Relaxed structures: P6/mmm TaB2(10-11) on Cmc21 WP2(010)

7 cells of TaB2(10-11) on 6 of WP2(010), with [01-1-1] along [100]; the film is strained by +2.4% and +0.7% in the plane and −0.3% along its normal. The learned potential PET-MAD placed the film on the substrate, for up to three pairs of terminations. DFT then relaxed up to 6 Å on each side of the interface, with the rest of the substrate held and the rest of the film rigid, and the same atoms of each slab alone.

The interface (84 B, 72 P, 42 Ta and 36 W atoms), relaxed in r2SCAN+rVV10:
234
Lattice="-6.3431 0 0 -3.1716 -14.9167 0 0 0 43.2" pbc="T T F"
P -7.925 -11.128 7.421
P -4.753 -11.128 7.421
P -4.753 -6.155 7.421
P -1.582 -6.155 7.421
P -4.753 -1.183 7.421
P -1.582 -1.183 7.421
P -7.925 -14.352 8.789
P -4.753 -14.352 8.789
W -6.339 -12.416 8.83
W -3.168 -12.416 8.83
P -7.925 -9.38 8.789
P -4.753 -9.38 8.789
W -6.339 -7.444 8.83
W -3.168 -7.444 8.83
P -4.753 -4.407 8.789
P -1.582 -4.407 8.789
W -6.339 -2.472 8.83
W -3.168 -2.472 8.83
P -7.925 -11.834 10.565
P -4.753 -11.834 10.565
P -4.753 -6.862 10.565
P -1.582 -6.862 10.565
P -4.753 -1.89 10.565
P -1.582 -1.89 10.565
W -6.34 -9.945 10.727
W -3.168 -9.945 10.727
W -6.34 -4.973 10.727
W -3.168 -4.973 10.727
W -6.34 -0.001 10.727
W -3.168 -0.001 10.727
P -7.926 -13.458 11.963
P -4.755 -13.458 11.963
P -7.926 -8.486 11.963
P -4.755 -8.486 11.963
P -4.755 -3.514 11.963
P -1.583 -3.514 11.963
P -6.343 -10.936 13.055
P -3.172 -10.936 13.055
P -6.343 -5.964 13.055
P -3.172 -5.964 13.055
P -6.343 -0.991 13.055
P -3.172 -0.991 13.055
W -7.929 -12.434 14.253
W -4.757 -12.434 14.253
W -7.929 -7.462 14.253
W -4.757 -7.462 14.253
W -4.757 -2.49 14.253
W -1.586 -2.49 14.253
P -6.343 -14.334 14.518
P -3.172 -14.334 14.518
P -6.343 -9.362 14.518
P -3.172 -9.362 14.518
P -6.343 -4.39 14.518
P -3.172 -4.39 14.518
P -6.343 -11.848 16.068
P -3.172 -11.848 16.068
P -6.343 -6.876 16.068
P -3.172 -6.876 16.068
P -6.343 -1.903 16.068
P -3.172 -1.903 16.068
W -7.929 -9.948 16.333
W -4.757 -9.948 16.333
W -4.757 -4.976 16.333
W -1.586 -4.976 16.333
W -4.757 -0.004 16.333
W -1.586 -0.004 16.333
P -6.343 -13.422 17.531
P -3.172 -13.422 17.531
P -6.343 -8.45 17.531
P -3.172 -8.45 17.531
P -6.343 -3.478 17.531
P -3.172 -3.478 17.531
P -7.932 -10.98 18.596
P -4.756 -10.979 18.596
P -4.778 -5.965 18.642
P -1.609 -5.967 18.639
P -4.74 -1.027 18.618
P -1.568 -1.032 18.613
W -6.339 -12.459 19.822
W -3.178 -12.477 19.847
W -3.201 -7.445 19.843
W -6.386 -7.45 19.858
W -6.312 -2.492 19.858
W -3.143 -2.491 19.869
P -7.959 -9.359 19.999
P -4.81 -9.344 19.975
P -7.88 -14.362 20.062
P -4.722 -14.366 20.062
P -4.773 -4.4 20.128
P -1.587 -4.413 20.127
P -7.931 -11.844 21.637
W -3.237 -9.996 21.65
P -4.832 -11.869 21.681
P -4.807 -6.862 21.707
P -4.674 -1.891 21.704
P -1.5 -1.862 21.687
W -6.406 -9.987 21.769
P -1.665 -6.899 21.797
W -6.241 -0.023 21.846
W -6.244 -14.909 21.851
W -6.39 -4.974 21.943
W -3.199 -4.997 21.927
P -4.78 -8.613 22.911
P -7.808 -13.423 23.041
P -8.085 -8.753 22.996
P -4.563 -13.53 23.062
P -1.702 -3.479 23.07
P -4.793 -3.553 23.186
B -6.024 -0.385 24.733
B -7.028 -13.096 24.828
B -2.357 -8.776 24.824
B -4.089 -4.669 24.78
B -1.974 -2.512 24.778
B -4.716 -10.914 24.911
B -6.469 -6.67 24.884
Ta -5.328 -14.883 25.166
Ta -3.091 -12.759 25.159
Ta -6.582 -4.303 25.2
Ta -7.069 -10.577 25.254
B -3.157 -10.313 25.335
Ta -4.819 -8.475 25.33
Ta -2.527 -6.345 25.281
Ta -4.39 -2.141 25.253
B -7.72 -14.644 25.441
B -5.498 -12.396 25.395
B -4.92 -6.082 25.36
B -0.461 -1.798 25.382
B -7.178 -8.142 25.492
B -2.697 -3.956 25.539
B -4.677 -13.301 26.82
B -2.387 -11.155 26.848
B -6.441 -9.032 26.929
B -4.157 -6.894 26.909
B -1.895 -4.788 26.907
B -6.005 -2.648 26.862
B -3.749 -0.495 26.88
Ta -7.086 -12.973 27.241
Ta -2.075 -2.331 27.234
Ta -6.173 -0.205 27.214
Ta -4.79 -10.83 27.286
Ta -2.487 -8.722 27.252
Ta -6.555 -6.593 27.284
Ta -4.316 -4.473 27.275
B -3.137 -12.655 27.527
B -5.401 -14.779 27.555
B -7.198 -10.525 27.583
B -4.913 -8.392 27.647
B -2.647 -6.264 27.597
B -6.726 -4.14 27.57
B -4.49 -2.01 27.569
B -8.681 -13.514 28.942
B -6.412 -11.39 28.96
B -4.126 -9.253 28.979
B -1.87 -7.123 28.97
B -5.95 -4.978 28.975
B -3.691 -2.854 28.953
B -1.426 -0.724 28.95
Ta -4.743 -13.201 29.292
Ta -2.467 -11.072 29.305
Ta -6.548 -8.94 29.327
Ta -4.286 -6.794 29.334
Ta -2.019 -4.662 29.32
Ta -6.105 -2.533 29.305
Ta -3.835 -0.406 29.313
B -7.145 -12.876 29.648
B -4.88 -10.745 29.648
B -2.614 -8.614 29.648
B -6.692 -6.483 29.648
B -4.427 -4.352 29.648
B -2.161 -2.221 29.648
B -6.239 -0.09 29.648
B -6.371 -13.716 31.028
B -4.106 -11.585 31.028
B -8.184 -9.454 31.028
B -5.918 -7.323 31.028
B -3.653 -5.192 31.028
B -1.387 -3.061 31.028
B -5.465 -0.93 31.028
Ta -8.787 -13.389 31.372
Ta -6.522 -11.258 31.372
Ta -4.256 -9.127 31.372
Ta -1.991 -6.996 31.372
Ta -6.069 -4.865 31.372
Ta -3.803 -2.734 31.372
Ta -1.538 -0.603 31.372
B -4.855 -13.067 31.716
B -2.59 -10.936 31.716
B -6.668 -8.805 31.716
B -4.402 -6.674 31.716
B -2.137 -4.543 31.716
B -6.215 -2.413 31.716
B -3.949 -0.282 31.716
B -4.064 -13.928 33.099
B -8.142 -11.797 33.099
B -5.877 -9.666 33.099
B -3.611 -7.535 33.099
B -1.346 -5.404 33.099
B -5.424 -3.273 33.099
B -3.158 -1.143 33.099
Ta -6.476 -13.605 33.423
Ta -4.21 -11.474 33.423
Ta -8.288 -9.343 33.423
Ta -6.023 -7.212 33.423
Ta -3.757 -5.081 33.423
Ta -1.492 -2.95 33.423
Ta -5.57 -0.819 33.423
B -8.867 -13.306 33.777
B -6.602 -11.175 33.777
B -4.336 -9.044 33.777
B -2.071 -6.913 33.777
B -6.149 -4.782 33.777
B -3.883 -2.651 33.777
B -1.618 -0.52 33.777
Ta -4.155 -13.834 35.406
Ta -8.233 -11.703 35.406
Ta -5.968 -9.572 35.406
Ta -3.702 -7.441 35.406
Ta -1.437 -5.31 35.406
Ta -5.515 -3.179 35.406
Ta -3.249 -1.048 35.406
B -8.096 -14.142 35.499
B -5.83 -12.011 35.499
B -3.565 -9.88 35.499
B -7.643 -7.749 35.499
B -5.377 -5.619 35.499
B -3.112 -3.487 35.499
B -0.846 -1.357 35.499
B -6.516 -13.558 35.802
B -4.25 -11.427 35.802
B -1.985 -9.296 35.802
B -6.063 -7.166 35.802
B -3.797 -5.035 35.802
B -1.532 -2.904 35.802
B -5.61 -0.773 35.802

The strained slab of P6/mmm TaB2(10-11) alone (84 B and 42 Ta atoms), relaxed in r2SCAN+rVV10:
126
Lattice="-6.3431 0 0 -3.1716 -14.9167 0 0 0 24" pbc="T T F"
B -7.024 -13.029 6.521
B -4.758 -10.898 6.521
B -2.493 -8.768 6.521
B -6.57 -6.636 6.521
B -4.305 -4.506 6.521
B -2.04 -2.375 6.521
B -6.118 -0.244 6.521
B -7.723 -14.561 6.831
B -5.458 -12.43 6.83
B -3.192 -10.299 6.83
B -7.27 -8.168 6.831
B -5.005 -6.037 6.83
B -2.739 -3.906 6.832
B -0.474 -1.775 6.83
Ta -5.323 -14.865 6.935
Ta -3.058 -12.734 6.935
Ta -7.136 -10.603 6.935
Ta -4.87 -8.472 6.935
Ta -2.605 -6.341 6.935
Ta -6.683 -4.21 6.935
Ta -4.417 -2.079 6.935
B -4.689 -13.265 8.561
B -2.423 -11.134 8.561
B -6.501 -9.003 8.561
B -4.236 -6.872 8.561
B -1.97 -4.741 8.561
B -6.048 -2.61 8.561
B -3.782 -0.479 8.561
Ta -7.085 -12.962 8.922
Ta -4.82 -10.831 8.921
Ta -2.554 -8.7 8.922
Ta -6.632 -6.569 8.921
Ta -4.367 -4.438 8.921
Ta -2.101 -2.307 8.921
Ta -6.179 -0.176 8.921
B -5.412 -14.777 9.231
B -3.146 -12.646 9.231
B -7.224 -10.515 9.231
B -4.958 -8.384 9.231
B -2.693 -6.253 9.231
B -6.771 -4.122 9.231
B -4.505 -1.991 9.231
B -8.698 -13.506 10.623
B -6.433 -11.375 10.623
B -4.167 -9.244 10.623
B -1.902 -7.113 10.623
B -5.98 -4.982 10.623
B -3.714 -2.851 10.623
B -1.449 -0.721 10.623
Ta -4.761 -13.193 10.975
Ta -2.496 -11.062 10.975
Ta -6.574 -8.931 10.975
Ta -4.308 -6.801 10.975
Ta -2.043 -4.669 10.975
Ta -6.121 -2.538 10.975
Ta -3.855 -0.407 10.975
B -7.174 -12.869 11.31
B -4.909 -10.738 11.31
B -2.643 -8.607 11.31
B -6.721 -6.476 11.31
B -4.456 -4.346 11.31
B -2.19 -2.215 11.31
B -6.268 -0.084 11.31
B -6.4 -13.71 12.691
B -4.135 -11.579 12.691
B -8.213 -9.448 12.691
B -5.947 -7.317 12.691
B -3.682 -5.186 12.691
B -1.416 -3.055 12.691
B -5.494 -0.924 12.691
Ta -8.816 -13.383 13.035
Ta -6.551 -11.252 13.035
Ta -4.286 -9.121 13.035
Ta -2.02 -6.99 13.035
Ta -6.098 -4.859 13.035
Ta -3.833 -2.728 13.035
Ta -1.567 -0.597 13.035
B -4.885 -13.061 13.379
B -2.619 -10.93 13.379
B -6.697 -8.799 13.379
B -4.432 -6.668 13.379
B -2.166 -4.537 13.379
B -6.244 -2.406 13.379
B -3.978 -0.275 13.379
B -4.094 -13.922 14.762
B -8.171 -11.791 14.762
B -5.906 -9.66 14.762
B -3.64 -7.529 14.762
B -1.375 -5.398 14.762
B -5.453 -3.267 14.762
B -3.187 -1.136 14.762
Ta -6.505 -13.598 15.086
Ta -4.239 -11.467 15.086
Ta -8.317 -9.336 15.086
Ta -6.052 -7.206 15.086
Ta -3.786 -5.075 15.086
Ta -1.521 -2.944 15.086
Ta -5.599 -0.813 15.086
B -8.896 -13.299 15.44
B -6.631 -11.168 15.44
B -4.366 -9.037 15.44
B -2.1 -6.906 15.44
B -6.178 -4.775 15.44
B -3.912 -2.644 15.44
B -1.647 -0.513 15.44
Ta -4.184 -13.827 17.069
Ta -8.262 -11.696 17.069
Ta -5.997 -9.565 17.069
Ta -3.731 -7.434 17.069
Ta -1.466 -5.303 17.069
Ta -5.544 -3.172 17.069
Ta -3.278 -1.041 17.069
B -8.125 -14.136 17.162
B -5.859 -12.005 17.162
B -3.594 -9.874 17.162
B -7.672 -7.743 17.162
B -5.406 -5.612 17.162
B -3.141 -3.481 17.162
B -0.875 -1.35 17.162
B -6.545 -13.552 17.465
B -4.28 -11.421 17.465
B -2.014 -9.29 17.465
B -6.092 -7.159 17.465
B -3.827 -5.028 17.465
B -1.561 -2.897 17.465
B -5.639 -0.766 17.465
